Relaxed structures from a DFT study of these cases:
- Sn on Zn's site near the interface of amorphous Al2O3 on amorphous InGaZn4O7
- Sn on Zn's site with added H near the interface of amorphous Al2O3 on amorphous InGaZn4O7

They can include metastable forms and reference structures, such as a clean host or a free molecule. Learned potentials proposed many of the starting structures, and made any amorphous part.

A periodic cell (Al52Ga11HIn11O155SnZn43, charge +2, net moment 1 μB), relaxed in r2SCAN:
274
Lattice="11 0 0 0 11 0 0 0 25.5228" pbc="T T T"
O 2.192 0.338 0.007
Al 3.632 1.369 0.043
Zn 3.586 4.412 0.048
Zn 0.552 1.33 0.171
O 5.538 3.921 0.168
O 8.557 7.753 0.177
Al 10.685 4.587 0.359
Zn 2.256 6.97 0.367
Zn 10.515 7.912 0.413
Zn 5.095 8.648 0.389
Ga 6.651 0.505 0.517
O 7.004 9.735 0.593
In 7.55 5.817 0.659
O 3.216 8.848 0.79
Zn 8.618 2.316 1.403
O 2.988 5.605 1.439
O 6.014 7.202 1.44
O 3.961 1.887 1.702
O 10.419 1.556 1.809
O 7.758 3.991 2.048
O 6.884 1.365 2.126
O 0.878 7.602 2.083
In 7.742 8.448 2.126
O 10.845 4.469 2.152
In 5.711 3.194 2.256
Zn 4.458 6.519 2.37
Zn 1.355 5.695 2.57
O 8.711 6.606 2.588
Zn 2.364 8.887 2.607
Zn 10.658 10.887 2.742
Ga 3.045 0.947 3.016
O 9.529 9.34 2.979
O 1.649 10.675 3.006
Zn 0.33 2.759 3.149
O 4.854 4.867 3.299
Zn 10.465 7.64 3.476
In 8.945 4.796 3.617
O 3.785 7.899 3.617
O 6.953 9.579 3.667
Zn 6.3 0.621 3.847
O 2.146 2.397 3.814
O 4.381 10.966 3.807
O 5.482 2.51 4.354
O 1.94 5.434 4.441
Zn 5.264 8.939 4.409
In 3.435 3.817 4.63
Ga 8.642 9.99 4.632
O 10.183 3.338 4.695
O 10.27 0.149 4.772
Zn 5.738 5.725 4.788
O 0.922 8.373 4.824
Zn 2.593 7.266 5.042
Zn 1.053 10.331 5.007
O 9.948 6.308 5.051
O 7.557 4.984 5.247
O 7.662 0.432 5.36
O 6.342 7.352 5.539
Zn 4.232 0.454 5.681
In 0.366 4.785 5.729
Zn 9.405 1.577 5.867
Ga 8.115 6.812 5.881
O 8.879 8.639 5.899
O 4.643 4.645 6.075
O 2.371 0.146 6.175
In 6.425 3.226 6.153
O 5.055 9.714 6.195
In 10.769 7.91 6.54
O 1.806 3.525 6.638
O 3.215 7.671 6.822
Zn 6.604 10.792 6.878
O 5.345 1.443 6.969
Zn 1.474 1.604 6.958
O 8.191 2.485 7.123
Zn 5.239 8.059 7.152
O 0.55 6.098 7.431
Zn 2.741 9.544 7.394
O 10.665 1.437 7.558
O 8.67 6.751 7.714
O 0.767 9.275 7.67
Zn 4.676 5.116 7.944
O 6.226 4.009 8.229
Zn 2.29 6.762 8.225
Zn 4.204 1.123 8.49
Zn 9.696 2.83 8.53
Ga 1.97 3.783 8.483
O 5.579 6.766 8.518
O 6.751 9.755 8.491
Zn 10.955 10.774 8.532
Zn 7.008 2.297 8.724
O 2.543 2.057 8.839
Zn 7.289 5.559 8.847
Zn 10.238 5.671 8.916
In 8.241 8.433 8.928
O 3.806 10.252 8.89
O 3.112 5.063 9.093
O 0.417 3.911 9.446
O 8.806 4.425 9.39
O 9.402 10.022 9.632
O 5.662 1.377 9.832
O 2.481 7.551 9.931
O 8.561 1.986 10.065
Zn 5.668 10.232 10.073
O 1.055 10.901 10.144
O 10.482 7.053 10.256
O 7.506 7.09 10.367
Zn 5.488 7.303 10.367
In 2.773 9.533 10.596
Ga 8.519 0.288 10.736
In 2.021 1.633 10.857
Ga 8.451 3.625 11.129
Zn 3.476 5.131 11.114
Ga 1.113 7.154 11.066
Ga 5.385 2.507 11.231
O 4.757 8.88 11.245
Zn 10.724 9.748 11.191
O 6.626 3.875 11.389
Zn 0.393 4.368 11.363
O 3.663 3.16 11.453
O 7.055 10.585 11.544
Zn 8.963 6.961 11.634
O 3.135 0.183 11.83
O 9.614 4.923 11.888
O 4.932 6.137 11.939
O 1.167 8.733 11.992
O 9.793 0.212 12.07
O 1.717 5.692 12.101
O 0.734 2.634 12.218
H 6.278 0.583 12.35
O 9.389 8.607 12.628
O 5.543 1.228 12.723
Zn 6.513 5.356 12.73
O 8.558 2.546 12.849
Ga 10.215 1.727 12.913
Zn 4.77 7.874 12.974
Zn 7.813 9.619 13.087
Al 4.02 0.377 13.272
O 7.979 6.326 13.575
Zn 0.021 8.63 13.646
Zn 9.747 5.538 13.74
Sn 4.48 3.327 13.938
O 3.029 7.542 13.864
Al 2.034 6.091 14.002
O 3.294 1.692 14.143
O 6.339 8.384 14.115
Zn 1.575 2.588 14.174
O 2.714 4.388 14.24
O 0.259 6.693 14.253
O 4.214 9.983 14.349
O 0.081 1.364 14.456
O 6.523 4.176 14.495
Ga 8.128 3.163 14.555
O 7.242 10.671 14.646
O 9.843 3.912 14.755
O 1.247 9.691 14.762
Al 2.853 8.924 14.942
Al 7.6 7.394 14.966
Al 5.805 9.817 15.279
Al 0.343 0.026 15.534
O 9.126 7.835 15.815
O 7.93 1.956 15.914
Al 8.129 0.235 16.021
O 4.522 3.184 16.014
O 4.393 5.642 16.003
O 1.871 6.024 15.954
O 9.714 10.452 15.974
Al 6.042 4.937 16.14
Al 0.246 6.782 16.099
O 1.431 3.292 16.201
Al 2.941 4.459 16.173
Al 10.716 3.882 16.275
O 6.83 6.514 16.252
O 5.334 0.195 16.566
O 3.2 8.415 16.582
O 6.431 8.975 16.728
O 10.256 5.534 16.838
O 0.975 0.572 16.989
O 7.523 4.255 17.026
Al 9.755 8.993 16.981
Al 4.848 1.806 17.106
O 0.393 8.285 17.053
O 9.893 2.916 17.402
Al 3.549 6.518 17.406
Al 1.607 2.036 17.541
Al 7.989 2.577 17.649
Al 8.673 5.428 17.708
O 7.739 0.087 17.775
Al 6.452 7.531 17.832
O 3.292 1.601 17.932
O 3.079 4.726 17.928
Al 1.97 8.697 17.866
Al 6.091 10.302 18.012
O 6.146 2.467 18.171
O 5.067 6.549 18.409
O 7.802 6.657 18.623
O 2.451 7.21 18.624
O 9.474 9.445 18.677
O 2.267 10.098 18.843
O 1.116 2.966 18.945
O 5.928 8.86 19.083
O 8.756 1.941 19.208
Al 10.209 3.09 19.218
O 9.178 4.6 19.236
O 5.122 0.227 19.336
Al 8.94 0.165 19.286
Al 3.354 0.426 19.277
Al 2.522 4.205 19.512
Al 5.739 3.13 19.749
O 3.944 3.114 20.118
O 6.456 4.723 20.082
O 1.139 5.313 20.075
Al 5.196 5.962 20.083
O 0.748 8.448 20.109
Al 10.014 8.527 20.082
Al 8.163 5.666 20.247
O 10.687 0.285 20.258
Al 2.028 6.98 20.34
Al 1.202 10.18 20.425
O 9.361 7.016 20.513
O 3.572 5.598 20.628
Al 5.022 8.674 20.593
O 7.752 10.789 20.58
O 2.453 0.471 20.807
Al 6.122 0.378 20.916
O 10.575 3.037 21.009
O 3.295 8.358 20.985
O 5.922 2.107 21.171
O 5.859 7.189 21.186
Al 0.588 4.403 21.456
Al 10.767 1.424 21.714
O 9.553 9.217 21.667
O 5.272 10.017 21.669
Al 4.26 2.655 21.871
O 2.201 3.783 22.06
O 8.357 5.597 22.085
O 1.826 6.657 22.147
Al 9.044 7.336 22.231
Al 8.405 10.482 22.253
O 0.955 10.103 22.359
O 9.24 1.129 22.534
Al 3.293 5.359 22.523
Al 2.365 0.34 22.602
O 3.975 1.168 22.791
O 4.722 4.116 22.817
Al 2.966 8.092 22.763
O 6.833 0.341 22.985
O 1.084 1.627 22.98
O 10.787 4.852 22.982
O 7.628 7.995 22.998
Al 5.976 7.25 23.09
O 4.212 6.857 23.156
O 10.442 7.528 23.32
O 7.562 3.4 23.397
Al 8.966 4.598 23.364
Al 10.627 9.347 23.394
Al 5.067 10.579 23.406
Al 7.9 1.678 23.549
O 3.255 9.866 23.502
Al 0.821 6.376 23.677
Al 1.661 3.284 23.795
O 8.969 9.967 23.923
Al 6.052 4.245 23.996
O 2.288 5.116 24.102
O 5.751 8.888 24.105
O 6.535 5.912 24.212
O 1.935 7.887 24.239
Al 7.702 8.905 24.573
O 3.048 2.761 24.76
Al 2.13 9.589 25.032
O 5.056 0.423 25.096
O 0.408 3.176 25.119
O 9.075 4.738 25.144
O 0.305 9.575 25.108
O 8.012 1.485 25.273
O 0.345 6.154 25.444

A periodic cell (Al52Ga11HIn11O155SnZn43, charge +3), relaxed in r2SCAN:
274
Lattice="11 0 0 0 11 0 0 0 25.5228" pbc="T T T"
O 2.177 0.322 0.045
Zn 3.574 4.401 0.046
Al 3.611 1.358 0.076
Zn 0.534 1.307 0.204
O 5.535 3.92 0.172
O 8.543 7.738 0.181
Al 10.676 4.569 0.365
Zn 2.236 6.966 0.394
Zn 10.504 7.898 0.384
Zn 5.085 8.643 0.397
Ga 6.64 0.499 0.512
In 7.531 5.799 0.648
O 6.992 9.728 0.603
O 3.21 8.837 0.808
Zn 8.617 2.313 1.405
O 6.021 7.185 1.44
O 2.985 5.584 1.45
O 3.927 1.895 1.736
O 10.408 1.546 1.846
O 0.884 7.582 2.038
O 6.863 1.372 2.125
O 7.752 3.986 2.068
In 7.741 8.437 2.132
O 10.84 4.459 2.164
In 5.694 3.183 2.259
Zn 4.462 6.501 2.361
Zn 1.354 5.684 2.586
O 8.748 6.617 2.622
Zn 2.341 8.867 2.637
Zn 10.686 10.887 2.813
O 9.518 9.351 2.995
Ga 3.03 0.925 3.055
O 1.651 10.655 3.062
Zn 0.34 2.756 3.157
O 4.884 4.855 3.313
Zn 10.458 7.628 3.42
In 8.964 4.788 3.625
O 3.792 7.867 3.62
O 6.942 9.539 3.69
Zn 6.325 0.556 3.804
O 4.409 10.946 3.785
O 2.134 2.379 3.886
O 5.385 2.464 4.436
Zn 5.2 8.986 4.408
O 1.947 5.399 4.457
In 3.463 3.819 4.629
O 10.215 3.333 4.731
O 0.946 8.296 4.721
Ga 8.643 9.965 4.651
O 10.279 0.127 4.823
Zn 5.729 5.775 4.8
O 9.957 6.269 5.092
Zn 2.621 7.23 5.059
O 7.546 4.986 5.231
Zn 1.057 10.248 5.15
O 7.639 0.413 5.352
Zn 4.331 0.641 5.633
O 6.364 7.373 5.583
Zn 9.377 1.581 5.831
In 0.396 4.782 5.778
Ga 8.132 6.798 5.886
O 8.899 8.627 5.924
O 2.477 0.281 6.108
O 4.643 4.684 6.092
In 6.416 3.273 6.16
O 4.951 9.755 6.202
In 10.81 7.873 6.469
Zn 1.393 1.685 6.642
O 1.85 3.553 6.746
O 3.256 7.648 6.833
Zn 6.555 10.801 6.864
O 5.367 1.48 7.114
O 8.177 2.486 7.086
Zn 5.289 8.085 7.167
O 0.857 9.452 7.236
Zn 2.938 9.619 7.278
O 10.71 1.503 7.52
O 0.602 6.144 7.462
O 8.692 6.739 7.714
Zn 4.681 5.126 7.972
O 6.24 4.024 8.243
Zn 2.376 6.727 8.246
Zn 10.995 10.752 8.323
Zn 9.663 2.878 8.437
O 6.703 9.707 8.429
O 5.598 6.775 8.549
Zn 4.133 1.146 8.599
Ga 1.994 3.694 8.607
Zn 6.935 2.259 8.675
Zn 7.304 5.579 8.831
In 8.231 8.447 8.847
Zn 10.292 5.723 8.939
O 3.901 10.242 8.889
O 2.583 2.084 9.229
O 3.158 4.996 9.19
O 8.851 4.479 9.328
O 9.467 10.02 9.444
O 0.405 3.931 9.473
O 5.651 1.393 9.938
O 1.135 10.574 9.902
O 8.543 2.023 9.971
O 2.592 7.513 9.957
Zn 5.778 10.293 10.093
O 10.571 7.104 10.306
O 7.567 7.138 10.364
Zn 5.553 7.384 10.371
Ga 8.689 0.313 10.608
In 2.901 9.516 10.585
In 1.537 1.328 10.878
Ga 8.535 3.65 11.025
Zn 10.722 9.574 11.016
Ga 1.222 7.155 11.1
Zn 3.578 5.173 11.158
Ga 5.603 2.5 11.337
O 4.85 8.964 11.304
O 6.757 3.926 11.37
Zn 0.468 4.378 11.366
O 7.273 10.552 11.398
O 10.251 0.485 11.626
Zn 9.014 7.038 11.63
O 3.065 0.26 11.847
O 9.663 4.896 11.859
O 5.007 6.23 11.936
O 4.142 3.404 12.018
O 1.244 8.756 11.985
O 1.786 5.676 12.123
O 0.763 2.682 12.297
O 9.436 8.772 12.546
Zn 6.585 5.422 12.646
O 8.491 2.455 12.846
Ga 10.178 1.752 12.921
O 5.502 1.372 13.049
Zn 4.761 7.896 12.998
Zn 7.711 9.589 12.992
Al 3.896 0.377 13.334
H 6.318 0.937 13.416
O 8.024 6.357 13.553
Zn 0.066 8.691 13.582
Zn 9.767 5.508 13.692
O 3.03 7.531 13.88
Sn 4.455 3.244 14.014
Al 2.011 6.091 13.997
O 6.383 8.412 14.102
Zn 1.525 2.569 14.206
O 0.212 6.742 14.154
O 3.224 1.666 14.286
O 6.36 4.151 14.343
O 2.768 4.385 14.269
O 0.021 1.301 14.439
O 4.193 9.962 14.36
Ga 8.061 3.167 14.529
O 7.16 10.769 14.552
O 9.791 3.882 14.712
O 1.253 9.694 14.783
Al 7.6 7.375 14.972
Al 2.837 8.892 14.977
Al 5.798 9.82 15.273
Al 0.294 10.995 15.548
O 9.156 7.766 15.817
O 7.872 1.956 15.88
O 1.712 6.006 15.873
O 9.645 10.405 15.927
Al 8.08 0.235 15.984
O 4.692 3.195 16.035
O 4.304 5.652 16.013
Al 0.086 6.823 16.014
Al 5.94 4.889 16.12
O 1.379 3.287 16.176
Al 10.66 3.876 16.249
Al 2.8 4.55 16.164
O 6.737 6.491 16.192
O 5.333 0.172 16.564
O 3.182 8.37 16.61
O 6.532 8.989 16.694
O 10.192 5.514 16.791
O 7.484 4.236 16.939
O 0.882 0.583 17.003
O 0.355 8.281 17.039
Al 9.711 8.982 16.99
Al 4.865 1.788 17.136
O 9.845 2.908 17.379
Al 1.58 2.028 17.527
Al 3.566 6.527 17.456
Al 7.966 2.553 17.639
Al 8.634 5.386 17.681
O 7.731 0.128 17.754
Al 6.441 7.516 17.804
O 3.272 1.587 17.89
O 3.014 4.736 17.909
Al 1.919 8.662 17.887
Al 6.104 10.304 18.017
O 6.15 2.462 18.197
O 5.079 6.514 18.414
O 7.793 6.645 18.57
O 2.439 7.191 18.644
O 9.43 9.447 18.672
O 2.244 10.091 18.818
O 1.091 2.966 18.921
O 5.875 8.844 19.034
O 8.744 1.943 19.211
Al 10.19 3.082 19.209
O 9.146 4.584 19.21
O 5.109 0.23 19.32
Al 8.932 0.173 19.293
Al 3.336 0.414 19.257
Al 2.498 4.2 19.506
Al 5.732 3.132 19.768
O 3.927 3.115 20.093
O 6.454 4.725 20.088
O 1.123 5.297 20.089
Al 5.19 5.956 20.103
O 0.725 8.441 20.073
Al 9.988 8.529 20.075
O 10.666 0.274 20.248
Al 8.154 5.655 20.238
Al 2.012 6.965 20.355
Al 1.186 10.172 20.413
O 9.317 7.023 20.494
O 3.561 5.592 20.627
Al 4.996 8.674 20.581
O 7.726 10.781 20.57
O 2.437 0.465 20.787
Al 6.101 0.383 20.926
O 10.567 3.023 20.997
O 3.271 8.354 20.986
O 5.89 2.108 21.18
O 5.849 7.201 21.177
Al 0.586 4.374 21.466
Al 10.749 1.411 21.71
O 9.539 9.211 21.663
O 5.25 10.014 21.66
Al 4.208 2.657 21.867
O 2.209 3.751 22.059
O 8.367 5.579 22.076
O 1.815 6.646 22.153
Al 9.03 7.323 22.226
Al 8.383 10.47 22.25
O 0.945 10.086 22.336
O 9.22 1.117 22.525
Al 3.286 5.351 22.531
Al 2.349 0.326 22.589
O 3.953 1.157 22.778
O 4.71 4.11 22.811
Al 2.952 8.087 22.771
O 6.814 0.335 22.981
O 1.068 1.611 22.974
O 10.786 4.821 22.991
O 7.617 7.984 22.998
O 4.203 6.851 23.149
Al 5.964 7.249 23.091
O 10.435 7.515 23.31
O 7.552 3.389 23.395
Al 8.959 4.581 23.367
Al 10.615 9.338 23.383
Al 5.044 10.579 23.406
Al 7.888 1.668 23.55
O 3.235 9.86 23.508
Al 0.815 6.36 23.684
Al 1.65 3.26 23.807
O 8.953 9.956 23.919
Al 6.039 4.232 23.99
O 2.279 5.094 24.099
O 5.739 8.886 24.108
O 6.525 5.901 24.199
O 1.931 7.869 24.252
Al 7.689 8.895 24.576
O 3.043 2.742 24.766
Al 2.121 9.577 25.048
O 5.038 0.425 25.104
O 0.4 3.151 25.136
O 0.295 9.568 25.09
O 9.062 4.716 25.151
O 8.003 1.477 25.277
O 0.33 6.131 25.438

A periodic cell (Al52Ga11HIn11O155SnZn43, charge +3), relaxed in HSE06:
274
Lattice="11 0 0 0 11 0 0 0 25.5228" pbc="T T T"
O 2.17 0.326 -0.002
Zn 3.573 4.396 0.043
Al 3.611 1.352 0.059
Zn 0.548 1.338 0.192
O 5.53 3.909 0.158
O 8.547 7.742 0.172
Al 10.687 4.581 0.352
Zn 2.219 6.991 0.4
Zn 10.507 7.904 0.394
Zn 5.091 8.648 0.383
Ga 6.638 0.499 0.503
In 7.557 5.814 0.646
O 6.989 9.728 0.576
O 3.209 8.851 0.787
Zn 8.616 2.312 1.397
O 2.991 5.604 1.428
O 6.029 7.19 1.419
O 3.939 1.878 1.717
O 10.423 1.566 1.828
O 6.859 1.381 2.103
O 7.772 4.003 2.058
O 10.858 4.476 2.144
O 0.888 7.589 2.056
In 7.743 8.446 2.106
In 5.72 3.202 2.237
Zn 4.46 6.529 2.35
Zn 1.369 5.689 2.581
O 8.73 6.626 2.606
Zn 2.354 8.891 2.621
Zn 10.704 10.898 2.773
O 9.525 9.37 2.927
O 1.671 10.68 3.049
Ga 3.046 0.952 3.063
Zn 0.34 2.78 3.156
O 4.888 4.876 3.275
Zn 10.454 7.663 3.442
In 8.966 4.815 3.626
O 3.799 7.9 3.617
O 6.946 9.579 3.622
Zn 6.298 0.628 3.824
O 4.398 0.005 3.857
O 2.161 2.416 3.865
O 5.467 2.54 4.376
Zn 5.256 8.983 4.405
O 1.969 5.417 4.455
In 3.491 3.841 4.58
Ga 8.633 9.999 4.571
O 10.219 3.369 4.715
O 10.27 0.147 4.772
Zn 5.75 5.746 4.781
O 0.933 8.334 4.763
O 9.978 6.273 5.066
Zn 2.611 7.272 5.051
Zn 1.023 10.275 5.131
O 7.568 5.023 5.242
O 7.648 0.42 5.325
O 6.334 7.376 5.537
Zn 4.266 0.509 5.738
Zn 9.366 1.571 5.822
In 0.414 4.803 5.757
O 8.907 8.623 5.772
Ga 8.113 6.856 5.852
In 6.408 3.271 6.144
O 4.634 4.679 6.068
O 2.399 0.231 6.179
O 5.066 9.745 6.202
In 10.757 7.882 6.474
Zn 1.389 1.69 6.741
O 1.799 3.562 6.773
O 3.212 7.695 6.844
Zn 6.601 10.821 6.878
O 5.336 1.489 7.107
O 8.135 2.463 7.062
Zn 5.225 8.066 7.126
O 0.584 6.163 7.438
O 0.741 9.418 7.358
Zn 2.758 9.595 7.403
O 10.672 1.478 7.538
O 8.69 6.892 7.689
Zn 4.675 5.124 7.959
O 6.244 4.049 8.2
Zn 2.334 6.752 8.258
Zn 9.616 2.873 8.391
Zn 10.961 10.768 8.445
O 5.614 6.796 8.517
O 6.809 9.862 8.524
Zn 4.114 1.151 8.619
Ga 1.967 3.731 8.625
Zn 6.869 2.267 8.671
Zn 7.314 5.651 8.709
Zn 10.327 5.74 8.948
In 8.266 8.53 8.947
O 3.866 10.249 8.878
O 2.545 2.103 9.21
O 8.831 4.534 9.213
O 3.144 5.042 9.163
O 0.393 3.997 9.489
O 9.478 10.078 9.611
O 8.496 2.07 9.938
O 5.597 1.437 9.984
O 2.558 7.585 9.957
O 1.175 10.631 9.999
Zn 5.83 10.376 10.154
Zn 5.59 7.395 10.346
O 10.568 7.052 10.367
O 7.594 7.199 10.397
In 2.936 9.564 10.618
Ga 8.715 0.436 10.736
Ga 8.467 3.72 10.878
In 1.617 1.379 10.951
Ga 1.211 7.222 11.114
Zn 3.558 5.222 11.152
Zn 10.766 9.754 11.194
O 4.888 8.993 11.285
Ga 5.526 2.54 11.389
O 6.727 3.923 11.364
Zn 0.449 4.406 11.397
O 7.273 10.692 11.514
O 10.278 0.656 11.691
Zn 9.041 7.011 11.683
O 9.594 4.8 11.841
O 3.197 0.314 11.885
O 5.017 6.275 11.893
O 4.033 3.445 11.98
O 1.777 5.736 12.129
O 1.29 8.785 12.06
O 0.845 2.726 12.285
O 9.463 8.789 12.57
Zn 6.557 5.388 12.675
O 8.424 2.28 12.886
Zn 4.769 7.925 12.945
Zn 7.713 9.517 12.93
Ga 10.213 1.953 13.065
O 5.533 1.605 13.227
Al 3.962 0.463 13.41
O 8.062 6.329 13.569
Zn 0.068 8.646 13.631
Zn 9.616 5.206 13.755
Sn 4.341 3.318 13.993
Al 1.901 6.087 13.989
O 3.134 7.425 14.025
Ga 7.25 1.635 14.063
O 0.146 6.709 14.132
O 6.423 8.439 14.101
Zn 1.457 2.591 14.247
O 2.709 4.444 14.329
O 6.002 4.372 14.269
O 0.141 1.095 14.355
O 3.198 1.706 14.351
O 10.475 3.66 14.404
O 4.205 9.971 14.388
O 7.244 10.774 14.598
O 1.264 9.582 14.893
Al 7.602 7.338 14.972
Al 2.863 8.861 15.032
H 4.127 6.385 15.263
Al 5.81 9.825 15.282
Al 0.325 10.934 15.587
O 7.801 1.846 15.85
O 1.638 6.011 15.9
O 9.124 7.741 15.861
Al 5.981 4.797 16.034
O 4.225 5.767 16.01
Al 10.998 6.786 15.97
O 9.67 10.351 16.006
Al 8.123 0.146 16.146
O 4.678 3.279 16.094
Al 10.673 3.769 16.123
O 6.646 6.475 16.148
Al 2.667 4.555 16.204
O 1.415 3.24 16.267
O 5.357 0.188 16.561
O 10.074 5.404 16.571
O 3.185 8.331 16.674
O 6.521 8.986 16.689
O 7.438 4.219 16.946
O 0.868 0.562 17.043
Al 4.861 1.817 17.135
O 0.316 8.182 17.091
Al 9.71 8.922 17.052
O 9.817 2.892 17.302
Al 1.593 1.989 17.568
Al 7.955 2.566 17.562
Al 8.626 5.334 17.626
Al 3.524 6.549 17.573
O 7.715 0.04 17.846
Al 6.433 7.484 17.786
O 3.286 1.552 17.91
O 3.028 4.782 17.913
Al 1.867 8.643 17.914
Al 6.075 10.284 18.042
O 6.163 2.422 18.201
O 5.078 6.481 18.419
O 7.813 6.624 18.504
O 2.402 7.205 18.706
O 9.453 9.443 18.708
O 2.22 10.073 18.829
O 1.099 2.965 18.931
O 5.853 8.803 19.022
O 8.759 1.932 19.141
Al 10.195 3.07 19.164
O 9.186 4.591 19.16
O 5.101 0.187 19.342
Al 8.936 0.17 19.322
Al 3.337 0.374 19.267
Al 2.514 4.213 19.524
Al 5.755 3.122 19.756
O 3.95 3.132 20.077
O 6.482 4.717 20.071
O 1.133 5.297 20.101
Al 5.209 5.937 20.117
O 0.721 8.442 20.116
Al 9.99 8.535 20.105
Al 8.18 5.643 20.202
O 10.659 0.275 20.262
Al 2.001 6.97 20.399
Al 1.174 10.175 20.435
O 9.28 7.042 20.478
O 3.572 5.588 20.626
Al 5.003 8.659 20.589
O 7.734 10.79 20.593
O 2.433 0.455 20.786
Al 6.106 0.377 20.95
O 10.552 3.016 20.969
O 3.282 8.344 21
O 5.891 2.103 21.17
O 5.858 7.189 21.179
Al 0.587 4.347 21.455
Al 10.747 1.417 21.71
O 9.538 9.212 21.679
O 5.265 9.997 21.664
Al 4.213 2.66 21.854
O 2.225 3.745 22.037
O 8.396 5.558 22.047
O 1.833 6.637 22.165
Al 9.026 7.305 22.221
O 0.936 10.107 22.347
Al 8.393 10.478 22.263
O 9.225 1.122 22.535
Al 3.293 5.343 22.529
Al 2.347 0.335 22.59
O 3.956 1.155 22.757
O 4.72 4.105 22.804
Al 2.977 8.078 22.78
O 6.814 0.341 22.972
O 1.07 1.63 22.955
O 10.799 4.803 22.979
O 7.625 7.963 23.002
O 4.217 6.835 23.15
Al 5.974 7.237 23.094
O 10.444 7.5 23.282
O 7.56 3.39 23.394
Al 8.968 4.579 23.36
Al 10.613 9.324 23.379
Al 5.044 10.569 23.402
Al 7.887 1.671 23.547
O 3.24 9.859 23.494
Al 0.823 6.352 23.677
Al 1.656 3.27 23.794
O 8.952 9.952 23.92
Al 6.046 4.229 23.99
O 2.281 5.085 24.085
O 5.742 8.876 24.09
O 6.543 5.89 24.197
O 1.94 7.869 24.238
Al 7.69 8.89 24.567
O 3.038 2.738 24.758
Al 2.118 9.579 25.024
O 5.037 0.418 25.089
O 0.408 3.169 25.118
O 9.075 4.729 25.138
O 0.297 9.548 25.078
O 7.998 1.477 25.267
O 0.337 6.144 25.426
